Relaxed structures from a DFT study of HCOO adsorbed on Ru(0001) precovered with 1.9 (EtCp) per nm²

They can include metastable forms and reference structures, such as a clean host or a free molecule. Learned potentials proposed many of the starting structures, and made any amorphous part.

A slab (C22H28O2Ru100), relaxed in rev-vdW-DF2 with the first 50 atoms held:
152
Lattice="13.5531 0 0 -6.7765 11.7373 0 0 0 25" pbc="T T F"
Ru 0 1.565 6
Ru 2.711 1.565 6
Ru 5.421 1.565 6
Ru 8.132 1.565 6
Ru 10.842 1.565 6
Ru -1.355 3.912 6
Ru 1.355 3.912 6
Ru 4.066 3.912 6
Ru 6.777 3.912 6
Ru 9.487 3.912 6
Ru -2.711 6.26 6
Ru 0 6.26 6
Ru 2.711 6.26 6
Ru 5.421 6.26 6
Ru 8.132 6.26 6
Ru -4.066 8.607 6
Ru -1.355 8.607 6
Ru 1.355 8.607 6
Ru 4.066 8.607 6
Ru 6.776 8.607 6
Ru -5.421 10.955 6
Ru -2.711 10.955 6
Ru 0 10.955 6
Ru 2.711 10.955 6
Ru 5.421 10.955 6
Ru 1.355 0.782 8.138
Ru 4.066 0.782 8.138
Ru 6.777 0.782 8.138
Ru 9.487 0.782 8.138
Ru 12.198 0.782 8.138
Ru 0 3.13 8.138
Ru 2.711 3.13 8.138
Ru 5.421 3.13 8.138
Ru 8.132 3.13 8.138
Ru 10.843 3.13 8.138
Ru -1.355 5.477 8.138
Ru 1.355 5.477 8.138
Ru 4.066 5.477 8.138
Ru 6.777 5.477 8.138
Ru 9.487 5.477 8.138
Ru -2.711 7.825 8.138
Ru 0 7.825 8.138
Ru 2.711 7.825 8.138
Ru 5.421 7.825 8.138
Ru 8.132 7.825 8.138
Ru -4.066 10.172 8.138
Ru -1.355 10.172 8.138
Ru 1.355 10.172 8.138
Ru 4.066 10.172 8.138
Ru 6.777 10.172 8.138
Ru 0 1.577 10.275
Ru 2.704 1.565 10.265
Ru 5.423 1.569 10.267
Ru 8.135 1.568 10.259
Ru 10.839 1.569 10.268
Ru -1.349 3.907 10.294
Ru 1.349 3.911 10.259
Ru 4.069 3.922 10.279
Ru 6.785 3.915 10.276
Ru 9.481 3.906 10.297
Ru -2.709 6.269 10.291
Ru -0.001 6.259 10.265
Ru 2.717 6.27 10.271
Ru 5.426 6.266 10.282
Ru 8.133 6.262 10.265
Ru -4.061 8.604 10.26
Ru -1.36 8.601 10.279
Ru 1.354 8.604 10.286
Ru 4.064 8.608 10.294
Ru 6.774 8.611 10.275
Ru 2.712 10.944 10.256
Ru -5.43 10.954 10.278
Ru -2.707 10.952 10.266
Ru 0.011 10.952 10.282
Ru 5.414 10.957 10.277
Ru 1.344 0.771 12.32
Ru 4.059 0.78 12.308
Ru 6.749 0.782 12.338
Ru 12.201 0.771 12.325
Ru 2.723 3.103 12.343
Ru 5.415 3.145 12.323
Ru 10.867 3.152 12.329
Ru 9.505 5.449 12.326
Ru -1.388 5.478 12.327
Ru 1.337 5.486 12.345
Ru 4.106 5.46 12.321
Ru 6.775 5.471 12.324
Ru -0.006 7.832 12.326
Ru 1.355 10.146 12.329
Ru -4.047 10.198 12.341
Ru -1.331 10.166 12.32
Ru 4.096 10.209 12.314
Ru 6.737 10.209 12.331
Ru 9.509 0.783 12.389
Ru 8.141 3.13 12.44
Ru 5.407 7.827 12.372
Ru 8.138 7.805 12.354
Ru 2.717 7.855 12.38
Ru 0.007 3.137 12.477
Ru -2.719 7.824 12.459
C 8.242 0.271 14.415
C 2.523 4.576 14.366
C -5.25 9.2 14.386
C 6.95 0.949 14.471
C 9.294 1.259 14.508
C 2.44 3.128 14.471
H 5.29 3.372 14.529
C 1.188 5.139 14.47
C 8.536 7.774 14.486
O 2.943 7.889 14.518
O 5.217 7.855 14.51
C -3.974 9.899 14.467
C 7.222 2.385 14.61
C 8.637 2.582 14.6
C 1.015 2.779 14.63
C 0.26 3.995 14.602
H 3.425 5.141 14.639
C -3.554 7.589 14.599
H -0.402 7.589 14.607
C -2.924 8.873 14.614
H 12.21 1.163 14.669
H 7.016 5.217 14.675
H 7.344 9.658 14.664
H -1.103 10.026 14.671
H 1.599 10.962 14.716
H 1.098 0.635 14.799
H 6.088 0.5 14.972
H 10.239 1.051 15.005
H 3.209 2.534 14.972
H 9.13 3.45 15.039
H -0.735 4.1 15.036
H 1.019 6.094 14.967
H -3.109 6.689 15.025
H 7.818 7.115 14.973
H -3.879 10.861 14.978
C 4.082 7.883 15.071
C 6.18 3.29 15.21
C -1.624 9.247 15.28
C 0.675 1.502 15.357
C 12.759 1.248 15.63
C 6.643 4.688 15.578
C -0.656 8.111 15.556
H 5.822 5.287 15.996
H 0.284 8.477 15.993
H 5.778 2.776 16.106
H 12.613 0.308 16.183
H 12.299 2.068 16.203
H -1.092 7.356 16.229
H 4.086 7.905 16.181
H -1.879 9.76 16.23
H 1.232 1.526 16.317
H 7.468 4.663 16.308

A slab (C22H28O2Ru100), relaxed in rev-vdW-DF2 with the first 50 atoms held:
152
Lattice="13.5531 0 0 -6.7765 11.7373 0 0 0 25" pbc="T T F"
Ru 0 1.565 6
Ru 2.711 1.565 6
Ru 5.421 1.565 6
Ru 8.132 1.565 6
Ru 10.842 1.565 6
Ru -1.355 3.912 6
Ru 1.355 3.912 6
Ru 4.066 3.912 6
Ru 6.777 3.912 6
Ru 9.487 3.912 6
Ru -2.711 6.26 6
Ru 0 6.26 6
Ru 2.711 6.26 6
Ru 5.421 6.26 6
Ru 8.132 6.26 6
Ru -4.066 8.607 6
Ru -1.355 8.607 6
Ru 1.355 8.607 6
Ru 4.066 8.607 6
Ru 6.776 8.607 6
Ru -5.421 10.955 6
Ru -2.711 10.955 6
Ru 0 10.955 6
Ru 2.711 10.955 6
Ru 5.421 10.955 6
Ru 1.355 0.782 8.138
Ru 4.066 0.782 8.138
Ru 6.777 0.782 8.138
Ru 9.487 0.782 8.138
Ru 12.198 0.782 8.138
Ru 0 3.13 8.138
Ru 2.711 3.13 8.138
Ru 5.421 3.13 8.138
Ru 8.132 3.13 8.138
Ru 10.843 3.13 8.138
Ru -1.355 5.477 8.138
Ru 1.355 5.477 8.138
Ru 4.066 5.477 8.138
Ru 6.777 5.477 8.138
Ru 9.487 5.477 8.138
Ru -2.711 7.825 8.138
Ru 0 7.825 8.138
Ru 2.711 7.825 8.138
Ru 5.421 7.825 8.138
Ru 8.132 7.825 8.138
Ru -4.066 10.172 8.138
Ru -1.355 10.172 8.138
Ru 1.355 10.172 8.138
Ru 4.066 10.172 8.138
Ru 6.777 10.172 8.138
Ru -0.012 1.568 10.278
Ru 2.706 1.568 10.27
Ru 5.422 1.564 10.277
Ru 8.13 1.573 10.282
Ru 10.85 1.566 10.266
Ru -1.357 3.91 10.262
Ru 1.355 3.912 10.28
Ru 4.064 3.908 10.286
Ru 6.77 3.916 10.268
Ru 9.492 3.912 10.256
Ru -2.717 6.252 10.277
Ru 0.001 6.256 10.285
Ru 2.711 6.264 10.291
Ru 5.409 6.262 10.29
Ru 8.128 6.261 10.275
Ru -4.07 8.617 10.268
Ru -1.356 8.609 10.277
Ru 1.356 8.609 10.267
Ru 4.065 8.61 10.252
Ru 6.777 8.611 10.277
Ru -5.421 10.948 10.272
Ru -2.719 10.948 10.262
Ru 0.004 10.954 10.281
Ru 2.709 10.959 10.256
Ru 5.423 10.956 10.275
Ru 1.302 0.801 12.342
Ru 4.052 0.79 12.324
Ru 6.801 0.777 12.319
Ru 9.492 0.771 12.312
Ru 12.214 0.787 12.322
Ru 0.008 3.128 12.334
Ru 2.658 3.134 12.316
Ru 8.143 3.114 12.349
Ru 1.332 5.441 12.327
Ru -1.312 5.479 12.323
Ru 6.78 5.527 12.318
Ru -2.7 7.8 12.312
Ru -0.029 7.803 12.316
Ru 5.458 7.824 12.324
Ru 8.112 7.844 12.325
Ru 6.773 10.151 12.327
Ru 5.411 3.132 12.371
Ru 10.849 3.117 12.438
Ru 4.066 5.448 12.372
Ru 9.494 5.491 12.363
Ru 2.699 7.807 12.418
Ru -4.075 10.15 12.424
Ru -1.377 10.167 12.388
Ru 1.361 10.159 12.401
Ru 4.08 10.176 12.356
H 1.093 0.894 14.414
C 8.392 4.518 14.4
C -1.518 11.335 14.428
C 4.097 0.492 14.453
C 10.032 2.845 14.538
C 8.572 3.079 14.475
O 5.351 3.322 14.503
C 10.695 4.12 14.52
C 9.682 5.198 14.49
O 4.208 5.281 14.508
C 3.533 8.342 14.49
C 1.523 9.564 14.501
C 3.883 9.772 14.465
C -1.982 9.97 14.515
C 2.621 10.503 14.455
C 2.101 8.196 14.55
C -3.459 10.015 14.58
C -3.867 11.388 14.578
H 7.462 5.015 14.703
H 7.133 10.195 14.848
H 2.534 11.54 14.79
H -0.529 11.668 14.759
H 4.153 1.468 14.936
H -1.856 4.281 14.923
H 4.216 7.57 14.85
H 10.473 1.952 14.982
H 7.844 2.437 14.975
H 1.838 6.114 15.027
H -2.797 6.988 14.997
H 0.334 7.042 14.965
H -4.047 9.223 15.041
H -1.416 9.157 14.973
H 0.594 9.796 15.023
H 4.762 10.157 14.983
C 1.628 0.202 15.136
C 4.788 4.307 15.067
H 8.991 7.12 15.106
C -3.71 6.45 15.322
C 1.392 7.088 15.294
C -6.147 10.914 15.647
H 1.901 0.908 15.944
H 6.486 11.409 15.988
H 4.81 4.317 16.176
H -5.731 10.335 16.486
C 9.918 6.163 16.828
C 1.453 7.287 16.816
H -2.769 5.527 17.068
H 1.003 8.247 17.112
H 9.012 5.642 17.175
H 2.495 7.279 17.169
H 0.91 6.482 17.334
H -3.538 7.097 17.401

A slab (C22H28O2Ru100), relaxed in rev-vdW-DF2 with the first 50 atoms held:
152
Lattice="13.5531 0 0 -6.7765 11.7373 0 0 0 25" pbc="T T F"
Ru 0 1.565 6
Ru 2.711 1.565 6
Ru 5.421 1.565 6
Ru 8.132 1.565 6
Ru 10.842 1.565 6
Ru -1.355 3.912 6
Ru 1.355 3.912 6
Ru 4.066 3.912 6
Ru 6.777 3.912 6
Ru 9.487 3.912 6
Ru -2.711 6.26 6
Ru 0 6.26 6
Ru 2.711 6.26 6
Ru 5.421 6.26 6
Ru 8.132 6.26 6
Ru -4.066 8.607 6
Ru -1.355 8.607 6
Ru 1.355 8.607 6
Ru 4.066 8.607 6
Ru 6.776 8.607 6
Ru -5.421 10.955 6
Ru -2.711 10.955 6
Ru 0 10.955 6
Ru 2.711 10.955 6
Ru 5.421 10.955 6
Ru 1.355 0.782 8.138
Ru 4.066 0.782 8.138
Ru 6.777 0.782 8.138
Ru 9.487 0.782 8.138
Ru 12.198 0.782 8.138
Ru 0 3.13 8.138
Ru 2.711 3.13 8.138
Ru 5.421 3.13 8.138
Ru 8.132 3.13 8.138
Ru 10.843 3.13 8.138
Ru -1.355 5.477 8.138
Ru 1.355 5.477 8.138
Ru 4.066 5.477 8.138
Ru 6.777 5.477 8.138
Ru 9.487 5.477 8.138
Ru -2.711 7.825 8.138
Ru 0 7.825 8.138
Ru 2.711 7.825 8.138
Ru 5.421 7.825 8.138
Ru 8.132 7.825 8.138
Ru -4.066 10.172 8.138
Ru -1.355 10.172 8.138
Ru 1.355 10.172 8.138
Ru 4.066 10.172 8.138
Ru 6.777 10.172 8.138
Ru -0.003 1.57 10.261
Ru 2.704 1.567 10.264
Ru 5.425 1.563 10.269
Ru 8.13 1.577 10.277
Ru 10.846 1.571 10.271
Ru -1.354 3.912 10.287
Ru 1.349 3.914 10.271
Ru 4.06 3.92 10.283
Ru 6.78 3.91 10.259
Ru 9.477 3.908 10.292
Ru -2.713 6.269 10.287
Ru -0.001 6.259 10.26
Ru 2.702 6.267 10.283
Ru 5.413 6.27 10.271
Ru 8.13 6.259 10.266
Ru -4.063 8.601 10.279
Ru -1.36 8.605 10.262
Ru 1.359 8.61 10.274
Ru 4.069 8.609 10.295
Ru 6.777 8.604 10.285
Ru -5.431 10.949 10.279
Ru 5.421 10.948 10.259
Ru -2.716 10.952 10.262
Ru 0.006 10.953 10.281
Ru 2.715 10.956 10.279
Ru 4.063 0.787 12.308
Ru 6.796 0.763 12.325
Ru 9.488 0.769 12.325
Ru 2.704 3.141 12.318
Ru 5.407 3.1 12.343
Ru 10.822 3.155 12.324
Ru -1.359 5.456 12.319
Ru 1.359 5.465 12.322
Ru 4.017 5.458 12.326
Ru 6.793 5.485 12.347
Ru 9.518 5.48 12.324
Ru 8.137 7.832 12.327
Ru 6.793 10.146 12.327
Ru -4.081 10.167 12.321
Ru -1.369 10.193 12.34
Ru 1.398 10.199 12.327
Ru 4.045 10.213 12.318
Ru 1.373 0.774 12.364
Ru 12.176 0.797 12.37
Ru -0.001 7.813 12.37
Ru 2.73 7.823 12.373
Ru 5.418 7.856 12.378
Ru 0.001 3.138 12.459
Ru 8.123 3.142 12.466
Ru -2.7 7.819 12.452
C 0.185 0.333 14.434
C 5.619 4.594 14.369
C -0.118 9.024 14.419
C 1.357 1.178 14.496
C 12.539 1.163 14.478
C 0.876 2.57 14.546
C 5.684 3.145 14.472
C 6.958 5.142 14.474
C -0.459 7.627 14.511
O 2.929 7.845 14.509
O 5.203 7.888 14.513
C -1.347 9.82 14.46
C -0.562 2.576 14.579
C 7.105 2.78 14.627
C 7.874 3.987 14.6
H 4.72 5.162 14.644
C -1.935 7.544 14.595
H 8.513 7.691 14.628
C -2.468 8.872 14.598
H -4.238 10.117 14.588
H 7.088 0.623 14.71
H 9.532 1.3 14.704
H 0.863 9.413 14.714
H 6.958 11.016 14.733
H 1.484 3.384 14.948
H 11.656 0.82 15.024
H 2.298 0.868 14.955
H 4.9 2.565 14.967
H 11.144 3.604 14.968
H 8.868 4.079 15.04
H 7.143 6.095 14.968
H -2.451 6.685 15.028
H 0.206 6.884 14.955
H -1.377 10.774 14.996
C 4.065 7.875 15.069
H -0.965 4.603 15.151
C -3.756 9.334 15.232
C 7.457 1.485 15.316
C -1.367 3.594 15.348
C 8.927 1.273 15.635
C 8.78 8.254 15.55
H 7.849 8.678 15.954
H 9.091 0.296 16.113
H 4.062 7.89 16.178
H -3.488 9.882 16.158
H 6.864 1.446 16.252
H 9.313 2.059 16.303
H 9.177 7.522 16.272
C -1.364 3.314 16.858
H 11.783 2.316 17.079
H -0.341 3.358 17.26
H -1.975 4.057 17.395

A slab (C22H28O2Ru100), relaxed in rev-vdW-DF2 with the first 50 atoms held:
152
Lattice="13.5531 0 0 -6.7765 11.7373 0 0 0 25" pbc="T T F"
Ru 0 1.565 6
Ru 2.711 1.565 6
Ru 5.421 1.565 6
Ru 8.132 1.565 6
Ru 10.842 1.565 6
Ru -1.355 3.912 6
Ru 1.355 3.912 6
Ru 4.066 3.912 6
Ru 6.777 3.912 6
Ru 9.487 3.912 6
Ru -2.711 6.26 6
Ru 0 6.26 6
Ru 2.711 6.26 6
Ru 5.421 6.26 6
Ru 8.132 6.26 6
Ru -4.066 8.607 6
Ru -1.355 8.607 6
Ru 1.355 8.607 6
Ru 4.066 8.607 6
Ru 6.776 8.607 6
Ru -5.421 10.955 6
Ru -2.711 10.955 6
Ru 0 10.955 6
Ru 2.711 10.955 6
Ru 5.421 10.955 6
Ru 1.355 0.782 8.138
Ru 4.066 0.782 8.138
Ru 6.777 0.782 8.138
Ru 9.487 0.782 8.138
Ru 12.198 0.782 8.138
Ru 0 3.13 8.138
Ru 2.711 3.13 8.138
Ru 5.421 3.13 8.138
Ru 8.132 3.13 8.138
Ru 10.843 3.13 8.138
Ru -1.355 5.477 8.138
Ru 1.355 5.477 8.138
Ru 4.066 5.477 8.138
Ru 6.777 5.477 8.138
Ru 9.487 5.477 8.138
Ru -2.711 7.825 8.138
Ru 0 7.825 8.138
Ru 2.711 7.825 8.138
Ru 5.421 7.825 8.138
Ru 8.132 7.825 8.138
Ru -4.066 10.172 8.138
Ru -1.355 10.172 8.138
Ru 1.355 10.172 8.138
Ru 4.066 10.172 8.138
Ru 6.777 10.172 8.138
Ru 1.356 3.906 10.245
Ru 0.005 1.562 10.281
Ru 2.712 1.566 10.258
Ru 5.43 1.568 10.284
Ru 8.13 1.568 10.268
Ru 10.837 1.575 10.277
Ru -1.357 3.919 10.28
Ru 4.06 3.917 10.269
Ru 6.781 3.905 10.261
Ru 9.486 3.905 10.27
Ru -2.707 6.26 10.294
Ru -0.005 6.261 10.256
Ru 2.704 6.271 10.285
Ru 5.414 6.264 10.277
Ru 8.128 6.253 10.289
Ru -4.068 8.612 10.279
Ru -1.362 8.613 10.262
Ru 1.353 8.61 10.285
Ru 4.067 8.619 10.285
Ru 6.772 8.606 10.264
Ru 5.419 10.948 10.272
Ru -5.424 10.951 10.263
Ru -2.702 10.956 10.264
Ru 0.006 10.957 10.284
Ru 2.71 10.952 10.278
Ru 6.781 0.737 12.33
Ru 4.091 0.779 12.324
Ru 9.501 0.767 12.332
Ru 12.154 0.78 12.309
Ru 2.715 3.108 12.32
Ru 10.831 3.111 12.323
Ru 4.046 5.45 12.313
Ru 1.356 5.461 12.324
Ru 6.785 5.474 12.347
Ru 9.501 5.496 12.321
Ru -2.729 7.826 12.322
Ru 8.149 7.81 12.315
Ru -0.025 7.864 12.329
Ru -1.327 10.17 12.325
Ru 1.35 10.193 12.33
Ru 4.041 10.212 12.32
Ru 1.345 0.769 12.352
Ru -0.011 3.117 12.398
Ru 5.417 3.106 12.361
Ru -1.367 5.477 12.433
Ru 2.721 7.842 12.371
Ru 5.402 7.839 12.365
Ru -4.034 10.167 12.378
Ru 6.792 10.176 12.425
Ru 8.136 3.127 12.476
C 0.88 3.818 14.437
C 5.705 4.603 14.391
C 1.021 5.276 14.444
C -4.232 11.339 14.446
C 1.249 0.283 14.455
C 5.825 3.154 14.476
C -0.518 3.473 14.518
C 7.025 5.201 14.472
C -0.338 5.833 14.535
O 2.927 7.83 14.51
O 5.196 7.816 14.498
H -0.096 8.008 14.475
C 7.658 9.688 14.525
C -4.44 9.915 14.508
C 6.986 10.961 14.54
C 7.268 2.839 14.618
C 7.985 4.082 14.573
C -1.275 4.745 14.561
H 9.686 1.26 14.702
H 4.792 5.136 14.684
H 3.475 0.087 14.761
H 1.694 3.161 14.758
H 12.003 0.419 14.865
H 7.222 0.711 14.938
H 1.857 5.764 14.947
H 7.197 6.167 14.949
H 7.198 8.777 14.911
H -3.728 9.216 14.95
H 1.125 1.203 15.034
H -0.89 2.561 14.987
H 5.077 2.553 15.002
H 8.98 4.214 15.002
H -2.26 4.83 15.025
C -0.593 7.205 15.093
H -1.673 7.425 15.051
C 4.063 7.814 15.066
H 4.964 10.427 15.054
C 5.69 11.229 15.265
C 7.656 1.614 15.415
C 9.14 1.393 15.659
H 9.604 2.245 16.182
H 4.071 7.798 16.175
H 9.304 0.487 16.261
H 7.14 1.706 16.394
H 1.034 7.277 16.546
C -0.059 7.38 16.521
C 5.893 11.369 16.781
H -0.315 8.379 16.902
H -0.183 0.447 17.018
H -0.498 6.627 17.193
H 6.304 10.439 17.203
H 4.939 11.584 17.285
